Relaxed point defects in HgAgVO4 (Pnma)

Each is one defect in a periodic cell, named by the atoms that it adds and removes. Nearby atoms may have rearranged, and its site needn't be the most stable one. Unless it was free, the lattice is the bulk crystal's, which may come from another functional.

Hg in place of one O atom (Ag16Hg17O63V16, charge -1, atomic moments summing to 0.8 μB), loosely relaxed in r2SCAN:
112
Lattice="10.2169 -7.1677 0 -10.2169 -7.1677 0 0 -7.1677 -10.8935" pbc="T T T"
Ag 6.595 -16.016 -10.883
Hg 0.05 -14.318 -10.841
Ag -3.675 -16.053 -10.68
V 6.875 -12.475 -10.741
O -1.431 -12.546 -10.615
O -1.605 -19.639 -10.453
O -3.887 -13.838 -10.337
O -3.789 -11.064 -10.288
O 6.247 -13.902 -10.006
O 6.197 -11.05 -10.039
O -1.285 -16.166 -9.733
O -1.42 -8.93 -9.732
O 3.72 -16.027 -9.377
O 3.433 -9.055 -9.398
O 1.44 -18.316 -9.309
O 0.936 -6.892 -9.074
O 1.245 -13.986 -8.95
O 1.12 -11.169 -9.024
O 3.571 -12.471 -8.546
Hg -6.41 -13.276 -8.343
V -8.95 -12.556 -8.322
Ag -1.62 -12.548 -8.27
V 1.833 -12.529 -8.259
Hg -5.09 -10.787 -8.341
Hg 5.027 -10.61 -8.184
Ag 1.701 -16.186 -8.146
Hg 5.11 -14.314 -8.141
Ag 8.622 -12.502 -8.091
V -1.856 -8.963 -8.06
Ag 1.481 -9.013 -8.107
V -1.436 -16.291 -8.025
Hg -4.32 -14.84 -7.896
O -3.599 -9.009 -7.818
O -0.448 -17.592 -7.459
O -3.015 -16.776 -7.544
O -1.18 -10.365 -7.352
O -1.095 -14.738 -7.308
O -1.279 -7.541 -7.265
O 6.504 -12.56 -7.062
O -3.459 -12.393 -6.875
O 1.418 -12.485 -6.579
O 1.219 -5.393 -6.619
O 3.923 -14.644 -6.314
O 3.902 -10.222 -6.323
O -6.231 -10.317 -6.247
O 3.664 -7.423 -5.996
O 1.611 -16.121 -5.752
O 1.407 -9.011 -5.752
Hg 0.016 -14.304 -5.51
Ag -6.583 -12.399 -5.533
Ag 3.615 -12.439 -5.499
V -6.872 -8.902 -5.525
V 6.891 -12.535 -5.378
Hg -0.045 -10.765 -5.438
Ag -3.636 -8.958 -5.437
V 3.161 -8.925 -5.44
Hg -0.117 -7.192 -5.396
Ag 6.5 -8.929 -5.338
Hg 0.019 -3.558 -5.312
V -3.212 -12.462 -5.206
O -1.579 -5.308 -5.092
O -1.479 -12.469 -4.879
O 6.179 -11.137 -4.681
O -3.896 -13.934 -4.578
O -3.935 -6.789 -4.642
O -3.926 -11.068 -4.47
O -1.405 -16.175 -4.311
O -1.459 -8.95 -4.242
O -6.417 -8.866 -3.851
O 3.646 -9.057 -3.778
O 1.133 -13.943 -3.674
O 1.127 -6.771 -3.591
O 1.18 -11.127 -3.535
O 1.172 -3.945 -3.479
O 3.542 -5.391 -3.152
O 3.547 -12.577 -3.097
V 1.793 -12.568 -2.863
Ag -8.673 -8.893 -2.858
Ag 1.423 -8.946 -2.765
Hg 5.102 -7.147 -2.788
V 1.822 -5.398 -2.817
Hg 5.069 -10.752 -2.737
Hg -5.117 -10.714 -2.681
Hg -5.084 -7.139 -2.691
Ag -1.426 -5.398 -2.739
Ag -1.511 -12.516 -2.556
V 8.359 -8.988 -2.646
V -1.847 -8.928 -2.558
O 6.618 -8.982 -2.405
O -3.571 -8.881 -2.233
O -1.242 -14.716 -1.911
O -1.151 -7.536 -1.852
O -1.233 -3.211 -1.875
O -1.203 -10.352 -1.812
O -3.66 -5.301 -1.821
O -3.741 -12.515 -1.519
O 1.331 -12.629 -1.203
O 1.454 -5.436 -1.134
O -6.338 -10.394 -0.915
O 4.01 -7.539 -0.92
O 3.884 -10.382 -0.827
O -6.376 -7.536 -0.823
O 1.439 -1.832 -0.535
O 1.561 -8.855 -0.426
V -7.046 -8.992 -0.185
V 3.301 -8.91 -0.152
Ag -6.614 -5.358 -0.158
Hg 0.054 -10.739 -0.07
Hg 10.08 -7.202 -0.068
V -3.179 -5.309 -0.136
Ag 3.609 -5.399 -0.006
Hg 0.004 -3.574 -0.02

Hg in place of one Ag atom (Ag15Hg17O64V16, charge +1), relaxed in r2SCAN:
112
Lattice="10.2169 -7.1677 0 -10.2169 -7.1677 0 0 -7.1677 -10.8935" pbc="T T T"
Ag -3.569 -16.146 -10.832
Ag 6.653 -16.131 -10.833
V -3.33 -12.553 -10.709
V 6.89 -12.553 -10.712
O -1.6 -19.718 -10.435
O -1.583 -12.549 -10.339
O -3.977 -13.975 -9.981
O 6.242 -13.981 -9.978
O -3.983 -11.136 -9.979
O 6.24 -11.127 -9.976
O -1.419 -16.106 -9.665
O -1.424 -8.99 -9.665
O 3.718 -16.129 -9.393
O 3.722 -8.949 -9.394
O 1.12 -18.281 -9.078
O 1.092 -13.953 -9.087
O 1.1 -11.118 -9.094
O 1.121 -6.797 -9.077
O -6.718 -12.539 -8.62
O 3.494 -12.542 -8.631
V 1.775 -12.536 -8.361
Ag 1.559 -16.123 -8.257
V -8.448 -12.539 -8.346
Ag 1.554 -8.956 -8.26
Hg -5.156 -14.348 -8.191
Hg 5.107 -14.333 -8.169
Hg 5.106 -10.759 -8.169
Hg -5.156 -10.741 -8.187
Hg -1.538 -12.551 -8.076
Ag 8.667 -12.55 -8.084
V -1.803 -16.107 -8.001
V -1.803 -8.992 -8.002
O -3.518 -16.113 -7.724
O -3.519 -8.986 -7.722
O -1.145 -17.517 -7.266
O -1.164 -14.634 -7.259
O -1.164 -10.467 -7.262
O -1.144 -7.583 -7.267
O -3.662 -12.55 -6.984
O 6.509 -12.55 -6.954
O 1.345 -12.535 -6.694
O 1.367 -5.372 -6.671
O 3.963 -14.69 -6.363
O -6.252 -10.378 -6.35
O 3.965 -10.382 -6.365
O 3.963 -7.526 -6.354
O 1.585 -16.119 -5.907
O 1.585 -8.957 -5.907
V 3.317 -8.956 -5.628
V -6.901 -8.949 -5.626
Ag -6.681 -12.538 -5.533
Ag 3.534 -12.538 -5.534
Hg 0 -7.166 -5.45
Hg 0.001 -3.588 -5.45
Hg 0.01 -14.359 -5.41
Hg 0.01 -10.727 -5.413
Ag -3.571 -8.968 -5.363
Ag 6.645 -8.97 -5.365
V -3.305 -12.551 -5.278
V 6.903 -12.552 -5.28
O -1.583 -12.549 -5.005
O -1.582 -5.382 -5.008
O -3.957 -13.97 -4.549
O -3.962 -11.135 -4.549
O 6.254 -11.128 -4.545
O -3.96 -6.809 -4.544
O -1.387 -16.127 -4.23
O -1.385 -8.972 -4.23
O -6.499 -8.952 -3.955
O 3.72 -8.957 -3.957
O 1.152 -13.965 -3.606
O 1.153 -11.111 -3.608
O 1.148 -6.792 -3.632
O 1.15 -3.947 -3.635
O 3.527 -12.538 -3.172
O 3.529 -5.372 -3.179
V 1.801 -12.538 -2.879
V 1.801 -5.37 -2.903
Ag -8.651 -8.964 -2.803
Ag 1.567 -8.943 -2.805
Hg -5.105 -10.755 -2.727
Hg 5.102 -10.747 -2.744
Hg -5.114 -7.174 -2.745
Hg 5.113 -7.166 -2.727
Ag -1.541 -5.384 -2.657
Ag -1.554 -12.552 -2.635
V -1.787 -8.969 -2.554
V 8.429 -8.967 -2.554
O -3.514 -8.97 -2.288
O 6.702 -8.964 -2.287
O -1.142 -14.713 -1.816
O -1.144 -10.392 -1.816
O -1.144 -7.538 -1.817
O -1.147 -3.232 -1.817
O -3.722 -12.55 -1.494
O -3.676 -5.382 -1.485
O 1.401 -12.539 -1.205
O 1.399 -5.371 -1.225
O -6.249 -10.372 -0.911
O 3.991 -10.38 -0.913
O -6.228 -7.524 -0.914
O 3.965 -7.533 -0.912
O 1.601 -8.976 -0.454
O 1.602 -1.766 -0.452
V 3.328 -8.962 -0.179
V -6.888 -8.943 -0.179
Hg 0.039 -7.179 -0.051
Ag -6.659 -5.368 -0.083
Ag 3.578 -5.37 -0.092
Hg 0.045 -3.581 -0.059
Hg -0.002 -14.329 -0.007
Hg 0 -10.763 -0.009

Hg in place of one V atom (Ag16Hg17O64V15, charge -3), relaxed in r2SCAN:
112
Lattice="10.2169 -7.1677 0 -10.2169 -7.1677 0 0 -7.1677 -10.8935" pbc="T T T"
Ag -3.632 -16.181 -10.886
Ag 6.586 -16.087 -10.891
Hg 0.118 -14.31 -10.865
Ag 3.811 -12.536 -10.874
Hg 0.115 -10.782 -10.871
V 6.916 -12.553 -10.708
Ag -7.043 -12.528 -10.607
O -1.289 -12.546 -10.649
O -1.595 -19.723 -10.508
O -3.71 -13.936 -10.342
O -3.713 -11.159 -10.339
O 6.337 -13.986 -9.914
O 6.337 -11.121 -9.912
O -1.468 -15.939 -9.711
O -1.465 -9.143 -9.712
O 1.421 -18.007 -9.498
O -8.775 -14.267 -9.53
O 3.745 -15.999 -9.38
O 3.741 -9.085 -9.373
O 1.151 -13.946 -8.814
O 1.143 -11.142 -8.821
O -6.228 -12.54 -8.474
O 3.571 -12.539 -8.528
Hg -5.009 -14.237 -8.266
Ag -1.423 -12.541 -8.268
Hg -5.006 -10.846 -8.26
Ag 1.469 -16.2 -8.21
Hg 5.076 -14.379 -8.153
Hg 5.083 -10.707 -8.153
Ag 1.473 -8.896 -8.211
V -1.915 -16.028 -8.07
Hg -8.966 -12.584 -8.132
V 1.849 -12.541 -8.142
Ag 8.547 -12.54 -8.082
V -1.914 -9.051 -8.071
O -3.697 -15.902 -7.821
O -3.695 -9.178 -7.819
O -1.404 -17.517 -7.405
O -1.392 -7.565 -7.405
O -1.201 -14.701 -7.242
O -1.202 -10.379 -7.244
O -3.378 -12.545 -6.992
O 6.386 -12.554 -6.946
O 1.479 -12.537 -6.445
O 3.898 -14.756 -6.342
O 3.906 -10.32 -6.346
O -6.377 -10.394 -6.204
O 3.838 -7.512 -6.206
O 0.994 -5.366 -6.013
O 1.49 -16.141 -5.813
Ag -6.782 -12.536 -5.762
O 1.49 -8.939 -5.816
Hg 0.035 -14.328 -5.47
Ag 3.706 -12.537 -5.529
Hg 0.032 -10.757 -5.47
V -6.981 -8.969 -5.532
V 3.238 -8.939 -5.537
Ag 6.505 -9.012 -5.407
Ag -3.71 -8.92 -5.403
V 6.752 -12.554 -5.255
V -3.167 -12.547 -5.314
Hg 10.089 -10.742 -5.339
Hg -0.122 -7.178 -5.335
O -1.759 -5.387 -4.97
O -1.454 -12.545 -4.899
O -3.868 -13.984 -4.649
O -3.87 -11.113 -4.649
O 6.109 -11.11 -4.557
O -4.11 -6.827 -4.552
O 8.879 -9.067 -4.301
O -1.335 -8.869 -4.293
O 3.706 -8.986 -3.868
O -6.511 -8.928 -3.863
O 1.16 -13.985 -3.6
O 1.161 -11.107 -3.604
O 1.127 -6.781 -3.293
O 1.122 -3.977 -3.29
O 3.582 -12.545 -3.219
O 3.582 -5.372 -3.195
V 1.852 -12.545 -2.927
Hg -5.138 -10.776 -2.864
Hg 5.081 -7.143 -2.867
Ag 1.487 -9.008 -2.81
Ag -8.733 -8.92 -2.813
Ag -1.237 -5.381 -2.694
V 1.883 -5.378 -2.679
Ag -1.603 -12.543 -2.586
Hg 5.078 -10.768 -2.616
V 8.385 -8.984 -2.623
V -1.828 -8.948 -2.615
Hg -5.139 -7.157 -2.608
O -3.558 -9.013 -2.427
O 6.656 -8.916 -2.432
O -1.173 -10.358 -1.813
O -1.301 -7.555 -1.827
O 9.038 -7.57 -1.828
O -3.555 -5.378 -1.835
O -1.306 -3.206 -1.829
O -3.752 -12.549 -1.484
O 1.513 -12.542 -1.275
O 1.658 -5.378 -0.96
O -6.016 -10.373 -0.871
O 4.191 -7.529 -0.88
O 3.902 -10.347 -0.844
O -6.322 -7.562 -0.836
O 1.66 -8.621 -0.514
O 1.66 -2.137 -0.518
V 3.362 -8.856 -0.153
V -3.075 -5.379 -0.166
Hg 0.034 -10.668 -0.095
V -6.86 -9.053 -0.147
Hg -10.181 -7.256 -0.117

Hg in place of one V atom (Ag16Hg17O64V15, charge -2, atomic moments summing to 0.9 μB), loosely relaxed in r2SCAN:
112
Lattice="10.2169 -7.1677 0 -10.2169 -7.1677 0 0 -7.1677 -10.8935" pbc="T T T"
Hg 0.034 -17.872 -10.892
Ag -3.605 -16.18 -10.866
Hg 0.138 -14.305 -10.857
V 6.893 -12.556 -10.705
O -1.262 -12.531 -10.64
O -1.619 -19.745 -10.471
Ag -7.277 -12.471 -10.493
O -3.676 -13.931 -10.319
O -3.683 -11.147 -10.313
O 6.291 -13.995 -9.944
O 6.297 -11.133 -9.902
O -1.452 -15.958 -9.714
O -1.437 -9.079 -9.689
O -8.774 -14.323 -9.569
O 1.436 -18.286 -9.433
O 3.756 -16.051 -9.401
O 3.7 -9.052 -9.36
O 1.098 -11.25 -8.89
O 1.204 -14.063 -8.815
O -6.251 -12.534 -8.63
O 3.566 -12.546 -8.567
Ag 1.545 -16.4 -8.262
Hg -5.01 -14.234 -8.311
Ag -1.423 -12.528 -8.262
Hg -5 -10.826 -8.304
Hg 5.08 -14.38 -8.167
V 1.847 -12.614 -8.179
Ag 1.505 -9.069 -8.204
V -1.915 -16.016 -8.073
Ag 8.523 -12.523 -8.064
Hg 5.068 -10.707 -8.138
V -1.892 -9.03 -8.046
Hg -9.032 -13.138 -7.926
O -3.697 -15.904 -7.816
O -3.664 -9.157 -7.796
O -1.385 -17.497 -7.404
O -1.36 -7.561 -7.337
O -1.21 -14.686 -7.249
O -1.179 -10.371 -7.241
O -3.446 -12.529 -7.031
O 6.377 -12.548 -6.9
O 1.482 -12.557 -6.482
O 3.931 -14.726 -6.354
O 3.881 -10.299 -6.352
O -6.311 -10.362 -6.258
O 3.832 -7.487 -6.267
O 1.04 -5.311 -6.001
O 1.522 -16.138 -5.89
Ag -6.693 -12.5 -5.773
O 1.471 -8.889 -5.83
V -6.952 -8.955 -5.574
V 3.225 -8.899 -5.561
Hg 0.05 -14.326 -5.485
Ag 3.691 -12.518 -5.537
Hg 0.038 -10.755 -5.461
Hg 10.085 -10.701 -5.385
Ag 6.515 -8.993 -5.416
Ag -3.67 -8.901 -5.385
V -3.186 -12.534 -5.35
V 6.756 -12.547 -5.219
Hg -0.156 -7.172 -5.248
O -1.745 -5.376 -4.967
O -1.47 -12.545 -4.949
O -3.892 -13.957 -4.667
O -3.876 -11.11 -4.656
O 6.121 -11.093 -4.525
O -4.096 -6.814 -4.495
O -1.337 -16.219 -4.32
O -1.333 -8.909 -4.224
O -6.52 -8.925 -3.895
O 3.686 -8.927 -3.898
O 1.155 -13.974 -3.593
O 1.16 -11.122 -3.599
O 1.115 -6.784 -3.295
O 3.569 -5.337 -3.25
O 1.071 -3.985 -3.308
O 3.566 -12.551 -3.235
V 1.861 -12.55 -2.918
Hg -5.142 -10.753 -2.868
Hg 5.083 -7.105 -2.869
Ag 1.505 -9.015 -2.791
Ag -8.714 -8.934 -2.849
Ag -1.254 -5.354 -2.677
V 1.875 -5.366 -2.711
Ag -1.592 -12.462 -2.617
Hg 5.089 -10.749 -2.619
V 8.379 -8.945 -2.643
Hg -5.129 -7.15 -2.555
V -1.825 -8.952 -2.548
O 6.651 -8.882 -2.457
O -3.561 -9.018 -2.386
O -1.199 -14.677 -1.877
O -1.303 -7.54 -1.787
O -3.537 -5.364 -1.809
O -1.313 -3.151 -1.818
O -1.153 -10.342 -1.726
O -3.767 -12.525 -1.481
O 1.553 -12.544 -1.234
O 1.691 -5.367 -0.992
O 3.897 -10.374 -0.87
O -6.006 -10.248 -0.879
O 4.174 -7.537 -0.9
O -6.358 -7.427 -0.777
O 1.656 -8.677 -0.486
O 1.648 -2.076 -0.533
V 3.373 -8.872 -0.178
V -6.878 -8.966 -0.138
Hg 10.18 -7.251 -0.128
V -3.048 -5.37 -0.145
Ag 6.632 -8.925 -0.018
Ag 3.826 -5.315 -0.01
Hg 0.127 -3.6 -0.03

Hg in place of one V atom (Ag16Hg17O64V15, charge -4, atomic moments summing to 0.8 μB), relaxed in r2SCAN:
112
Lattice="10.2169 -7.1677 0 -10.2169 -7.1677 0 0 -7.1677 -10.8935" pbc="T T T"
Hg 0.119 -14.311 -10.872
Ag 3.854 -12.536 -10.866
Hg 0.119 -10.781 -10.876
V 6.927 -12.553 -10.72
O -1.289 -12.548 -10.663
Ag -7.06 -12.531 -10.611
O -1.587 -19.723 -10.521
O -3.714 -13.933 -10.347
O -3.716 -11.164 -10.346
O 6.345 -13.986 -9.929
O 6.344 -11.123 -9.924
O -1.484 -15.916 -9.74
O -1.479 -9.17 -9.747
O 1.432 -17.975 -9.515
O -8.764 -14.297 -9.545
O 3.737 -15.984 -9.369
O 3.737 -9.103 -9.363
O 1.147 -13.949 -8.812
O 1.143 -11.136 -8.817
O -6.254 -12.541 -8.463
O 3.567 -12.538 -8.525
Hg -5.038 -14.238 -8.264
Ag -1.428 -12.544 -8.286
Hg -5.033 -10.848 -8.261
Ag 1.469 -16.23 -8.161
Hg 5.093 -14.371 -8.16
Hg 5.098 -10.716 -8.155
Ag 1.476 -8.86 -8.158
V -1.937 -16.012 -8.097
Hg -8.914 -12.577 -8.144
V 1.844 -12.54 -8.147
Ag 8.597 -12.541 -8.072
V -1.93 -9.071 -8.103
O -3.717 -15.893 -7.835
O -3.71 -9.191 -7.841
O -1.428 -7.582 -7.451
O -1.443 -17.502 -7.446
O -1.216 -14.693 -7.257
O -1.213 -10.391 -7.263
O 6.376 -12.555 -6.966
O -3.384 -12.546 -7.009
O 1.475 -12.536 -6.448
O 3.927 -14.735 -6.342
O 3.934 -10.33 -6.338
O -6.346 -10.379 -6.173
O 3.87 -7.52 -6.163
O 0.954 -5.36 -6.004
O 1.527 -16.094 -5.8
Ag -6.89 -12.532 -5.76
O 1.528 -8.983 -5.797
Hg 0.028 -14.332 -5.484
Ag 3.692 -12.533 -5.521
Hg 0.025 -10.747 -5.484
V 3.27 -8.957 -5.515
V -6.95 -8.944 -5.523
Ag 6.53 -9.019 -5.418
Ag -3.682 -8.913 -5.424
V 6.722 -12.556 -5.265
V -3.16 -12.546 -5.331
Hg 10.097 -10.732 -5.326
Hg -0.108 -7.184 -5.329
O -1.805 -5.388 -4.982
O -1.446 -12.543 -4.92
O -3.847 -13.982 -4.655
O -3.851 -11.111 -4.659
O 6.084 -11.109 -4.561
O -4.133 -6.833 -4.557
O -1.359 -16.206 -4.299
O -1.359 -8.898 -4.293
O 3.72 -9.014 -3.84
O -6.499 -8.898 -3.846
O 1.143 -13.98 -3.596
O 1.144 -11.108 -3.6
O 3.568 -12.545 -3.21
O 1.168 -6.776 -3.224
O 3.618 -5.373 -3.161
O 1.166 -3.978 -3.221
V 1.837 -12.543 -2.924
Hg -5.139 -10.767 -2.88
Hg 5.082 -7.151 -2.878
Ag 1.469 -9.011 -2.821
Ag -8.745 -8.911 -2.824
Ag -1.2 -5.383 -2.737
Ag -1.595 -12.545 -2.603
Hg 5.077 -10.778 -2.603
V -1.842 -8.959 -2.615
V 8.373 -8.978 -2.62
Hg -5.141 -7.151 -2.599
V 1.923 -5.376 -2.614
O -3.575 -9.017 -2.424
O 6.642 -8.918 -2.428
O -1.19 -10.368 -1.81
O -1.306 -7.56 -1.842
O 9.022 -7.564 -1.823
O -3.548 -5.38 -1.846
O -1.307 -3.207 -1.843
O -3.746 -12.549 -1.493
O 1.494 -12.54 -1.273
O -6.002 -10.36 -0.866
O 4.202 -7.545 -0.873
O 1.694 -5.378 -0.891
O 3.901 -10.356 -0.824
O -6.32 -7.555 -0.819
O 1.666 -8.612 -0.525
O 1.671 -2.148 -0.53
V -3.075 -5.38 -0.174
Hg 0.027 -10.655 -0.092
V -6.859 -9.052 -0.138
V 3.359 -8.86 -0.143
Hg 0.033 -0.103 -0.113
Ag -3.642 -9.011 -0.001
Ag 6.574 -8.924 -0.007

V in place of one O atom (Ag16Hg16O63V17, charge +1, atomic moments summing to 1.8 μB), loosely relaxed in r2SCAN:
112
Lattice="10.2169 -7.1677 0 -10.2169 -7.1677 0 0 -7.1677 -10.8935" pbc="T T T"
Hg -0.213 -17.794 -10.82
Ag -3.677 -16.19 -10.821
Ag 6.493 -16.153 -10.772
O -1.394 -12.78 -10.673
V 6.679 -12.539 -10.734
O -1.804 -19.631 -10.626
O -3.718 -11.262 -10.353
O -3.844 -14.036 -10.188
Ag -6.019 -11.766 -10.182
O 6.082 -11.094 -10.005
O 6.17 -13.989 -9.895
Hg -0.299 -7.139 -9.757
O -1.495 -16.1 -9.707
O -1.585 -8.997 -9.641
O 3.594 -16.087 -9.484
O 3.712 -9.27 -9.355
O -7.543 -13.305 -9.338
O 1.146 -11.045 -9.269
O 1.044 -18.06 -9.07
O 1.214 -13.891 -9.036
O 3.507 -12.439 -8.552
Ag -1.359 -12.553 -8.363
V -8.994 -12.478 -8.448
V 1.783 -12.438 -8.369
Hg 5.023 -14.431 -8.157
Ag 1.666 -15.98 -8.114
Ag 8.535 -12.463 -8.103
Ag 1.583 -9.153 -8.078
V -1.854 -16.051 -8.027
Hg -4.859 -13.919 -8.046
Hg 5.189 -10.682 -8.012
V -1.981 -9.097 -7.947
Hg -4.874 -11.218 -7.768
O -3.59 -15.901 -7.73
O -3.711 -9.267 -7.698
O -1.301 -17.505 -7.263
O -1.024 -14.719 -7.347
O -1.13 -10.42 -7.311
O -1.465 -7.626 -7.181
O 6.486 -12.419 -7.024
O 1.23 -5.523 -6.783
O -2.949 -12.618 -6.743
O 1.311 -12.378 -6.706
O 3.934 -14.712 -6.344
O 3.878 -7.564 -6.347
O 3.913 -10.357 -6.249
O -6.354 -10.336 -6.001
O 1.524 -16.055 -5.77
O 1.496 -8.962 -5.829
Ag -6.752 -12.574 -5.744
Ag 3.579 -12.538 -5.641
V 3.263 -8.925 -5.542
Hg -0.068 -17.81 -5.423
Hg -0.057 -14.278 -5.442
V 6.946 -12.482 -5.352
Hg 0.013 -10.78 -5.368
V -6.961 -8.874 -5.434
Hg -0.172 -7.249 -5.435
Ag -3.693 -8.956 -5.331
Ag 6.692 -8.953 -5.347
V -2.98 -12.567 -5.063
O -1.524 -5.296 -5.117
O -3.848 -6.779 -4.723
O -3.824 -11.134 -4.581
O -3.765 -13.995 -4.499
O -1.297 -12.516 -4.507
O 6.293 -11.095 -4.539
O -1.417 -9.111 -4.326
O -1.306 -16.07 -4.153
O 3.725 -8.877 -3.88
O 1.31 -13.914 -3.698
O -6.526 -8.728 -3.745
O 1.099 -6.728 -3.72
O 1.197 -3.881 -3.645
O 1.399 -11.108 -3.532
O 3.728 -12.62 -3.272
O 3.545 -5.391 -3.335
V 2.037 -12.567 -2.97
V 1.829 -5.348 -2.976
Hg -5.159 -10.818 -2.871
Ag 1.493 -8.874 -2.885
Ag -8.853 -8.924 -2.757
Hg 5.107 -7.175 -2.785
Ag -1.419 -5.444 -2.763
Hg 5.204 -10.719 -2.712
V -1.854 -9.079 -2.651
Hg -5.002 -7.221 -2.732
V 8.484 -8.958 -2.471
O -3.602 -9.067 -2.328
Ag -1.223 -12.743 -2.199
O 6.75 -8.891 -2.223
O -1.219 -7.653 -2.009
O -1.127 -10.45 -1.866
O -3.652 -5.604 -1.794
O -1.146 -3.318 -1.808
O 9.257 -7.707 -1.643
O 6.19 -5.409 -1.48
O 1.492 -5.398 -1.298
O 1.701 -12.747 -1.185
O -6.406 -10.443 -1.044
O 3.923 -10.317 -1.012
O 3.868 -7.483 -0.947
O -6.297 -7.439 -0.613
O 1.472 -8.906 -0.53
V 3.227 -8.9 -0.25
O 1.688 -1.432 -0.238
V -6.801 -9.097 -0.096
Hg 0.108 -7.19 -0.138
V -3.143 -5.552 -0.12
Hg -0.033 -3.565 -0.069
V -7.966 -6.781 -0.022
Ag 3.534 -5.396 -0.004

V in place of one O atom (Ag16Hg16O63V17, charge +3, atomic moments summing to 1.8 μB), loosely relaxed in r2SCAN:
112
Lattice="10.2169 -7.1677 0 -10.2169 -7.1677 0 0 -7.1677 -10.8935" pbc="T T T"
Ag 6.452 -15.993 -10.814
Ag 3.436 -12.825 -10.818
Hg 0.009 -10.678 -10.841
Hg -0.129 -17.775 -10.743
V 6.705 -12.375 -10.741
V -3.258 -12.525 -10.59
V -7.981 -14.197 -10.524
O -1.797 -19.527 -10.427
O -1.558 -12.646 -10.332
O 6.054 -10.905 -10.055
Hg -0.345 -7.035 -10.13
O 6.058 -13.787 -9.996
O -4.119 -13.858 -9.858
O -3.91 -11.042 -9.89
O -1.45 -16.007 -9.674
O -1.678 -8.881 -9.651
O -6.988 -15.61 -9.632
O 3.761 -16.079 -9.499
O 1.203 -10.935 -9.165
O 1.098 -13.795 -9.055
O -7.442 -13.103 -9.12
O 1.133 -17.978 -9.003
O 3.463 -12.494 -8.496
V -8.931 -12.401 -8.397
V 1.741 -12.393 -8.322
Ag 1.691 -15.847 -8.201
Ag 1.266 -8.736 -8.233
Hg 5.065 -14.302 -8.125
Hg -5.021 -10.745 -8.142
Hg 5.197 -10.72 -8.137
V -1.781 -16.074 -7.975
Hg -5.072 -14.262 -8.009
Ag -1.392 -12.564 -8.002
Ag 8.669 -12.544 -8.017
V -1.896 -8.939 -7.94
O -3.487 -16.05 -7.643
O -3.589 -8.823 -7.552
O -1.171 -17.549 -7.294
O -1.259 -10.383 -7.332
O -1.007 -7.568 -7.25
O -1.056 -14.719 -7.196
O -3.592 -12.582 -6.966
O 6.571 -12.487 -7
O 1.29 -5.359 -6.725
O 1.289 -12.385 -6.646
O -6.312 -10.482 -6.537
O 4.023 -10.384 -6.409
O 3.839 -7.507 -6.42
O 3.919 -14.763 -6.324
O 1.555 -9.123 -5.961
O 1.6 -16.189 -5.837
V -6.883 -9.068 -5.654
V 3.285 -8.994 -5.69
Ag -6.805 -12.538 -5.561
Ag 3.53 -12.544 -5.603
Hg 0.04 -14.316 -5.363
Hg 0.038 -10.797 -5.357
Hg 10.137 -10.702 -5.429
Hg -0.068 -7.243 -5.352
V -3.213 -12.569 -5.286
V 6.934 -12.511 -5.314
Ag -3.536 -9.067 -5.273
Ag 6.877 -8.97 -5.294
O -1.577 -5.344 -4.978
O -1.473 -12.502 -4.911
O -3.911 -6.82 -4.673
O -3.876 -14.002 -4.569
O -3.956 -11.195 -4.615
O 6.266 -11.105 -4.562
O -1.252 -9.143 -4.257
O -1.238 -16.058 -4.043
O -6.418 -9.168 -4.006
O 3.663 -8.988 -4.032
O 1.16 -6.922 -3.651
O 1.327 -14.043 -3.599
O 1.042 -4.082 -3.625
O 3.713 -12.662 -3.274
O 1.308 -11.307 -3.269
O 3.491 -5.401 -3.236
Ag -8.866 -9.102 -2.995
Hg -4.917 -7.286 -2.888
V 1.768 -5.472 -2.909
V 2.063 -12.727 -2.797
Hg 5.142 -10.659 -2.806
Ag 1.531 -9.057 -2.826
Hg 5.134 -7.146 -2.817
Hg -5.163 -10.847 -2.736
V -1.723 -9.1 -2.585
Ag -1.564 -5.348 -2.602
Ag -1.482 -12.644 -2.508
O -3.449 -9.206 -2.397
V 8.479 -8.893 -2.38
O 6.736 -8.91 -2.241
O -1.228 -7.608 -1.891
O -1.015 -10.464 -1.783
O 9.078 -7.522 -1.582
O -1.127 -3.213 -1.644
O -3.823 -12.438 -1.531
O -3.667 -5.37 -1.352
O 1.375 -5.502 -1.242
O 3.945 -10.346 -1.05
O -5.68 -8.019 -1.056
O 3.941 -7.556 -1.058
O 2.043 -13.03 -0.964
O -8.36 -8.601 -0.854
O 3.721 -3.591 -0.817
O 1.556 -8.913 -0.451
V -6.775 -9.153 -0.391
V 3.294 -8.934 -0.254
Hg 0.01 -7.147 -0.079
Ag -5.986 -5.182 -0.079
Ag -3.462 -8.759 -0.018
